Relaxed structures: amorphous Ni82W10B8

A learned potential made each cell by melting and quenching, and DFT then relaxed it at 0 K.

A cell of the glass, with its volume free (8 B, 82 Ni and 10 W atoms), relaxed in r2SCAN:
100
Lattice="10.2609 0 0 0 10.2609 0 0 0 10.2609" pbc="T T T"
B 8.626 4.203 0.032
Ni 4.905 9.344 0.015
Ni 7.154 2.891 0.231
Ni 3.684 6.041 0.302
B 3.467 2.281 0.366
Ni 0.308 3.674 0.464
Ni 4.825 3.701 0.561
Ni 7.541 6.027 0.602
B 5.559 5.594 0.731
Ni 1.357 7.332 0.661
Ni 7.014 8.573 0.808
W 0.005 9.562 0.928
Ni 6.423 0.661 1.005
Ni 1.63 1.619 0.977
Ni 9.309 1.72 1.363
Ni 3.415 8.36 1.361
Ni 3.877 0.654 1.496
Ni 2.16 4.684 1.517
Ni 9.111 7.643 1.522
B 2.145 9.889 1.903
Ni 8.729 3.942 1.998
Ni 5.398 7.066 1.981
Ni 6.442 4.553 2.208
Ni 8.192 10.011 2.333
Ni 3.432 2.806 2.376
W 0.311 5.906 2.374
Ni 5.459 9.474 2.541
W 6.824 2.134 2.726
Ni 4.213 5.076 2.664
Ni 2.685 6.726 2.749
W 0.871 2.905 2.929
Ni 1.093 8.383 2.868
Ni 8.162 6.032 3.012
Ni 0.145 0.365 3.099
Ni 7.097 8.031 3.3
Ni 2.405 0.877 3.46
Ni 3.349 8.996 3.638
Ni 8.943 2.178 3.88
Ni 4.735 1.089 3.997
Ni 5.225 3.475 3.99
Ni 9.266 8.424 4.005
Ni 9.764 4.572 4.111
Ni 2.011 4.92 4.062
Ni 5.796 5.954 4.304
Ni 6.905 10.224 4.299
Ni 7.528 4.173 4.421
Ni 2.881 2.856 4.707
Ni 5.341 8.377 4.835
Ni 0.581 6.762 4.862
Ni 0.8 1.505 5.085
W 3.276 6.938 5.056
W 1.157 9.353 5.139
Ni 8.032 6.702 5.234
Ni 9.062 0.241 5.293
Ni 6.864 2.076 5.295
Ni 4.079 4.819 5.696
Ni 0.799 3.66 5.755
B 6.213 6.912 5.961
Ni 4.816 2.604 6.138
Ni 3.403 9.068 6.117
Ni 5.451 0.233 6.34
Ni 2.941 1.087 6.271
Ni 9.156 5.029 6.291
Ni 7.333 8.781 6.267
B 7.424 0.546 6.479
W 8.883 2.627 6.539
Ni 9.658 8.378 6.525
W 6.434 4.543 6.568
Ni 1.919 5.447 6.583
Ni 1.669 7.633 6.959
Ni 2.72 3.352 7.173
Ni 5.154 7.906 7.289
Ni 0.759 1.861 7.379
Ni 1.574 9.892 7.555
Ni 8.928 0.132 7.714
B 4.483 1.548 7.693
Ni 7.289 6.669 7.656
Ni 9.903 6.494 7.832
Ni 6.846 1.977 7.908
Ni 4.047 5.672 7.973
Ni 0.402 4.135 8.146
Ni 4.067 9.952 8.195
Ni 4.727 3.39 8.383
Ni 8.275 4.531 8.382
W 6.623 9.483 8.552
Ni 2.742 1.555 8.86
W 3.204 7.815 8.925
Ni 1.699 5.994 8.982
Ni 0.518 8.414 8.99
Ni 9.119 2.435 9.08
Ni 6.174 4.923 9.195
B 1.026 2.56 9.276
Ni 8.489 8.022 9.294
Ni 0.352 0.67 9.354
Ni 5.659 7.201 9.548
Ni 5.077 1.435 9.635
Ni 2.586 3.853 9.593
Ni 8.291 0.274 9.982
Ni 9.789 5.863 10.121
Ni 2.326 9.756 10.084

A cell of the glass, with its volume free (8 B, 82 Ni and 10 W atoms), relaxed in r2SCAN:
100
Lattice="10.2477 0 0 0 10.2477 0 0 0 10.2477" pbc="T T T"
Ni 9.041 4.981 0.014
Ni 3.888 0.983 0.239
W 6.279 1.66 0.295
B 8.952 0.189 0.371
W 5.707 7.595 0.47
Ni 3.576 8.927 0.532
W 1.536 0.079 0.764
Ni 3.144 6.476 0.79
B 4.27 2.864 0.859
Ni 9.766 7.025 0.991
Ni 7.785 8.792 1.155
Ni 9.977 1.592 1.408
Ni 7.277 5.909 1.363
Ni 2.289 2.32 1.464
Ni 8.257 3.299 1.598
B 1.287 6.433 1.572
Ni 5.598 9.842 1.657
Ni 5.904 3.761 1.756
Ni 7.778 0.773 1.911
Ni 1.095 4.458 1.896
Ni 1.835 8.3 2.113
Ni 9.86 9.435 2.12
Ni 3.621 4.173 2.218
Ni 5.053 6.002 2.221
B 8.472 7.368 2.48
Ni 3.239 0.025 2.625
Ni 4.773 1.777 2.563
Ni 9.204 5.303 2.611
Ni 4.139 8.071 2.605
Ni 6.569 7.858 3.034
Ni 2.588 6.065 3.088
Ni 1.251 1.174 3.159
Ni 0.143 7.346 3.326
Ni 10.001 3.094 3.378
W 7.024 2.471 3.606
Ni 6.549 5.06 3.735
Ni 9.212 0.925 3.831
Ni 6.603 0.017 3.886
W 2.112 3.376 4.002
Ni 4.691 3.507 4.232
Ni 0.917 9.471 4.276
Ni 0.694 5.42 4.45
Ni 8.307 6.645 4.389
Ni 4.861 6.75 4.418
W 8.617 8.966 4.396
Ni 4.426 9.376 4.586
Ni 8.505 4.263 4.656
Ni 3.31 1.418 4.77
W 2.577 7.686 4.837
Ni 3.153 5.185 5.342
Ni 1.004 1.447 5.491
Ni 5.524 1.415 5.487
B 5.17 5.043 5.473
Ni 6.431 8.213 5.481
Ni 8.418 2.042 5.71
Ni 0.122 3.61 5.757
Ni 6.564 3.605 5.812
Ni 0.229 7.692 5.756
Ni 6.845 6.014 6.092
Ni 2.405 9.825 6.16
Ni 9.287 5.729 6.341
Ni 9.609 10.234 6.296
Ni 7.21 10.208 6.453
Ni 4.394 3.414 6.625
Ni 4.492 6.785 6.692
Ni 1.343 5.489 6.811
Ni 2.14 3.101 6.878
W 4.744 9.348 6.975
W 8.449 8.045 7.173
Ni 2.333 7.592 7.257
Ni 3.776 1.284 7.369
B 1.561 0.905 7.466
B 8.3 1.258 7.621
Ni 10.149 2.16 7.555
Ni 7.927 3.334 7.655
Ni 0.636 9.088 7.813
W 5.661 4.945 7.93
Ni 6.237 1.532 8.003
Ni 6.25 7.66 8.053
Ni 10.013 4.409 8.176
Ni 3.21 5.275 8.232
Ni 7.921 5.621 8.216
Ni 10.212 6.856 8.323
B 1.66 3.982 8.604
Ni 2.773 9.795 8.654
Ni 4.032 7.501 8.936
Ni 7.789 9.999 8.908
Ni 2.176 1.949 9.083
Ni 4.603 2.944 9.069
Ni 0.116 0.664 9.189
Ni 5.364 9.752 9.321
Ni 8.524 2.1 9.614
Ni 7.947 7.309 9.65
Ni 6.913 3.962 9.814
Ni 1.649 7.929 9.791
Ni 9.713 8.821 9.821
Ni 1.122 5.593 9.917
Ni 0.44 3.225 10.126
Ni 2.819 4.043 10.233
Ni 4.94 5.219 10.205

A cell of the glass, with its volume free (8 B, 82 Ni and 10 W atoms), relaxed in r2SCAN:
100
Lattice="10.2385 0 0 0 10.2385 0 0 0 10.2385" pbc="T T T"
Ni 2.047 1.709 0.097
Ni 7.003 5.4 0.084
Ni 2.523 9.235 0.123
Ni 6.379 0.63 0.168
W 0.204 0.147 0.304
Ni 4.999 8.973 0.458
Ni 8.343 9.253 0.512
Ni 4.045 0.848 0.698
W 1.54 3.996 0.713
Ni 4.133 3.442 0.852
Ni 8.888 4.297 0.929
Ni 1.385 6.42 1.001
Ni 6.801 7.499 0.987
Ni 8.222 1.554 1.294
Ni 9.137 6.614 1.281
Ni 3.49 7.374 1.388
Ni 6.549 3.542 1.622
Ni 5.093 5.641 1.603
Ni 0.347 2.101 2.038
Ni 0.289 8.389 2.043
Ni 6.655 9.795 2.196
Ni 1.818 0.081 2.272
Ni 2.828 2.223 2.363
Ni 4.13 9.606 2.483
Ni 0.239 4.894 2.597
Ni 7.293 5.71 2.636
W 5.278 1.681 2.667
B 4.867 4.036 2.7
Ni 2.948 4.923 2.655
Ni 9.239 10.19 2.652
Ni 8.092 8.077 2.853
Ni 8.616 3.229 3.015
Ni 5.528 7.678 3.012
Ni 1.817 7.06 3.207
B 3.789 6.749 3.278
Ni 7.436 1.193 3.83
Ni 1.551 3.181 3.983
Ni 6.4 3.577 4.013
B 1.562 1.132 4.064
Ni 5.203 5.582 4.189
Ni 9.795 7.234 4.228
Ni 0.841 9.373 4.207
Ni 3.526 0.835 4.26
Ni 3.92 3.332 4.278
Ni 9.849 1.406 4.372
Ni 8.705 5.181 4.402
Ni 3.288 8.553 4.399
B 9.934 3.526 4.52
W 5.816 9.628 4.51
Ni 0.911 5.354 4.756
W 7.165 7.076 4.884
Ni 8.559 9.299 4.919
Ni 3.1 6.154 5.141
B 1.452 7.371 5.11
Ni 8.158 2.929 5.385
Ni 5.518 1.768 5.477
Ni 4.936 7.54 5.87
Ni 1.918 0.157 6.038
Ni 0.816 2.455 6.087
Ni 6.989 4.936 6.115
Ni 3.198 2.076 6.316
Ni 0.217 8.353 6.281
Ni 4.249 9.952 6.311
W 7.642 0.761 6.376
Ni 4.783 4.094 6.414
Ni 2.376 4.272 6.363
Ni 9.731 4.457 6.376
Ni 9.918 0.35 6.627
Ni 2.608 8.099 6.66
Ni 6.869 8.736 6.713
Ni 8.759 6.704 6.76
Ni 1.096 6.192 7.012
Ni 6.66 2.823 7.395
B 4.698 2.278 7.476
Ni 9.066 2.458 7.543
Ni 3.83 6.065 7.599
Ni 6.405 6.575 7.746
Ni 5.813 0.476 7.949
Ni 0.818 3.776 8.144
B 0.044 7.468 8.124
Ni 8.946 8.981 8.077
Ni 1.026 1.425 8.218
W 8.256 4.738 8.296
W 4.257 8.619 8.342
Ni 1.266 9.35 8.264
Ni 3.321 0.683 8.44
B 2.146 5.184 8.44
Ni 3.102 3.306 8.609
W 5.338 4.501 8.831
Ni 8.214 0.762 8.964
Ni 2.175 7.223 8.969
Ni 6.684 8.734 9.074
Ni 8.348 7.029 9.238
Ni 5.085 2.176 9.38
Ni 0.103 5.633 9.354
Ni 7.303 2.964 9.73
Ni 5.105 6.832 9.701
W 9.781 2.586 9.844
Ni 3.289 5.411 10.038
Ni 0.164 8.041 9.984

A cell of the glass, with its volume free (8 B, 82 Ni and 10 W atoms), relaxed in r2SCAN:
100
Lattice="10.2359 0 0 0 10.2359 0 0 0 10.2359" pbc="T T T"
Ni 5.661 7.961 0.007
W 1.666 8.178 0.15
Ni 8.143 0.987 0.345
Ni 5.314 1.498 0.325
Ni 6.878 3.383 0.268
Ni 10.056 9.895 0.748
Ni 3.68 6.912 0.799
B 8.317 9.14 0.946
Ni 2.697 4.555 1.083
Ni 7.639 7.297 1.23
Ni 0.632 1.898 1.268
W 5.808 5.48 1.293
B 9.675 6.213 1.275
Ni 6.456 9.876 1.303
W 3.08 1.99 1.375
W 4.01 9.409 1.481
B 6.81 1.774 1.558
Ni 0.343 4.276 1.573
Ni 1.448 6.334 1.827
Ni 8.706 2.64 1.889
Ni 8.24 4.961 1.887
Ni 1.768 9.999 1.992
Ni 10.024 8.026 2.239
Ni 4.446 3.616 2.533
Ni 5.439 7.69 2.557
Ni 5.066 1.219 2.704
Ni 6.654 3.39 2.696
Ni 3.742 5.815 2.846
Ni 2.576 7.91 3.025
Ni 7.902 9.045 2.962
Ni 9.669 0.669 3.107
Ni 2.192 3.818 3.207
Ni 7.343 1.124 3.336
B 5.922 9.656 3.254
Ni 9.908 5.858 3.48
Ni 7.628 6.682 3.478
Ni 1.696 1.481 3.555
W 10.186 3.174 3.728
Ni 5.79 5.348 3.953
Ni 4.003 9.453 4.02
B 0.804 7.467 4.105
Ni 0.973 9.433 4.089
Ni 7.977 4.454 4.291
Ni 3.722 2.102 4.431
Ni 1.927 5.852 4.501
Ni 9.162 8.022 4.698
Ni 4.288 7.019 4.757
Ni 6.355 8.286 4.768
Ni 5.719 0.448 5.006
W 5.94 3.012 5.002
Ni 3.826 4.424 4.962
Ni 8.476 2.276 5.113
Ni 8.294 10.111 5.151
Ni 0.305 1.203 5.531
Ni 1.733 3.354 5.543
Ni 2.581 0.383 5.598
Ni 2.439 8.149 5.631
Ni 9.802 4.603 5.68
W 7.705 6.351 5.959
Ni 0.345 6.707 6.022
Ni 0.454 9.175 6.329
Ni 5.533 4.975 6.541
Ni 6.893 1.492 6.663
Ni 4.401 1.681 6.684
Ni 7.661 3.866 6.744
W 3.161 6.082 6.741
Ni 4.477 9.473 6.745
Ni 5.383 7.3 6.81
Ni 6.948 9.178 6.874
W 9.853 2.851 7.299
Ni 9.009 7.989 7.331
Ni 8.881 0.397 7.367
Ni 1.97 1.909 7.425
B 0.634 0.543 7.469
Ni 3.515 3.821 7.568
Ni 1.178 4.793 7.557
Ni 2.343 9.602 7.799
Ni 9.142 5.53 7.915
B 6.966 5.153 8.055
Ni 1.267 7.268 8.106
Ni 5.76 3.148 8.204
Ni 7.138 7.163 8.367
B 5.656 8.683 8.365
Ni 6.009 0.539 8.5
Ni 7.882 2.223 8.638
Ni 3.721 7.689 8.585
Ni 0.163 9.336 8.749
Ni 3.703 1.844 8.96
Ni 5.271 5.735 8.996
Ni 10.159 1.418 9.242
Ni 2.824 5.575 9.192
Ni 7.773 9.267 9.244
Ni 4.158 9.792 9.402
W 1.658 3.301 9.531
Ni 9.351 3.61 9.847
Ni 0.533 5.651 9.827
Ni 1.99 0.468 9.939
Ni 7.802 5.517 9.887
Ni 9.382 7.575 9.932
Ni 4.487 3.787 10.151

A cell of the glass, with its volume free (8 B, 82 Ni and 10 W atoms), relaxed in r2SCAN:
100
Lattice="10.2543 0 0 0 10.2543 0 0 0 10.2543" pbc="T T T"
Ni 9.089 5.097 0.319
Ni 8.352 2.712 0.49
Ni 4.653 7.463 0.471
Ni 6.18 3.613 0.577
Ni 3.764 2.693 0.672
Ni 7.646 0.495 0.79
Ni 3.45 9.999 0.782
B 2.829 6.269 0.942
Ni 5.423 1.207 0.986
Ni 1.998 4.35 1.111
Ni 1.107 9.491 1.11
Ni 10.074 1.256 1.219
Ni 4.366 5.04 1.209
Ni 6.541 5.946 1.46
Ni 0.881 6.488 1.606
Ni 8.697 6.915 1.782
Ni 6.8 8.458 1.82
Ni 9.081 9.34 1.817
B 5.059 9.464 1.775
Ni 10.089 3.591 1.978
Ni 1.903 2.067 2.104
Ni 2.867 8.053 2.23
Ni 7.934 4.325 2.336
Ni 8.378 1.839 2.776
W 6.053 2.817 2.806
Ni 5.053 7.156 2.808
B 0.194 0.065 2.862
Ni 3.554 3.436 2.924
Ni 2.828 5.799 2.947
Ni 6.493 0.34 3.005
Ni 4.141 1.166 3.01
Ni 2.174 10.2 3.113
Ni 0.428 8.232 3.229
B 8.489 8.167 3.28
Ni 1.319 4.068 3.638
Ni 5.176 4.993 3.584
Ni 9.806 5.785 3.563
Ni 4.538 9.206 3.723
Ni 0.306 1.845 3.811
W 7.382 6.164 3.872
Ni 6.794 8.466 4.352
W 8.559 -0.001 4.517
W 9.054 3.621 4.504
Ni 2.389 8.422 4.722
Ni 3.858 6.714 4.84
Ni 2.444 1.817 4.875
Ni 7.207 2.068 4.862
Ni 4.774 2.599 4.892
B 3.294 10.253 4.891
Ni 1.399 6.189 5.01
Ni 0.679 10.052 4.952
W 3.192 4.437 5.129
Ni 9.221 7.811 5.143
Ni 5.964 0.154 5.352
Ni 6.518 4.337 5.391
Ni 5.896 6.677 5.695
Ni 0.915 3.489 5.88
Ni 8.735 5.538 5.943
B 0.881 8.289 6.042
Ni 9.725 1.655 6.121
Ni 4.484 8.708 6.133
Ni 4.045 0.849 6.524
Ni 8.058 3.277 6.79
Ni 2.165 9.806 6.761
Ni 7.701 0.742 6.862
W 7.341 8.311 6.865
Ni 9.656 9.515 6.923
Ni 5.824 2.382 6.991
Ni 3.339 2.963 7.027
Ni 0.264 6.66 7.009
Ni 4.517 5.21 7.086
W 2.823 7.199 7.066
Ni 1.999 4.961 7.318
Ni 6.882 5.658 7.463
Ni 1.307 1.711 7.782
Ni 10.02 4.154 7.841
Ni 5.756 9.979 7.759
Ni 5.325 7.469 8.135
B 9.224 8.157 8.343
Ni 1.042 8.449 8.325
Ni 9.032 1.912 8.545
Ni 8.86 6.212 8.508
Ni 3.593 9.056 8.639
B 2.017 10.252 8.785
Ni 4.853 3.543 8.856
Ni 7.622 4.018 8.945
Ni 8.009 9.719 8.899
Ni 4.024 1.217 8.951
W 6.594 1.679 9.139
Ni 2.454 3.526 9.117
Ni 3.432 5.859 9.19
Ni 0.031 0.07 9.353
Ni 5.802 5.595 9.519
W 0.952 5.727 9.459
W 7.3 7.483 9.844
Ni 0.295 3.194 9.926
Ni 5.766 9.45 10.012
Ni 1.859 1.397 10.139
Ni 2.251 7.813 10.175
Ni 9.869 7.849 10.176
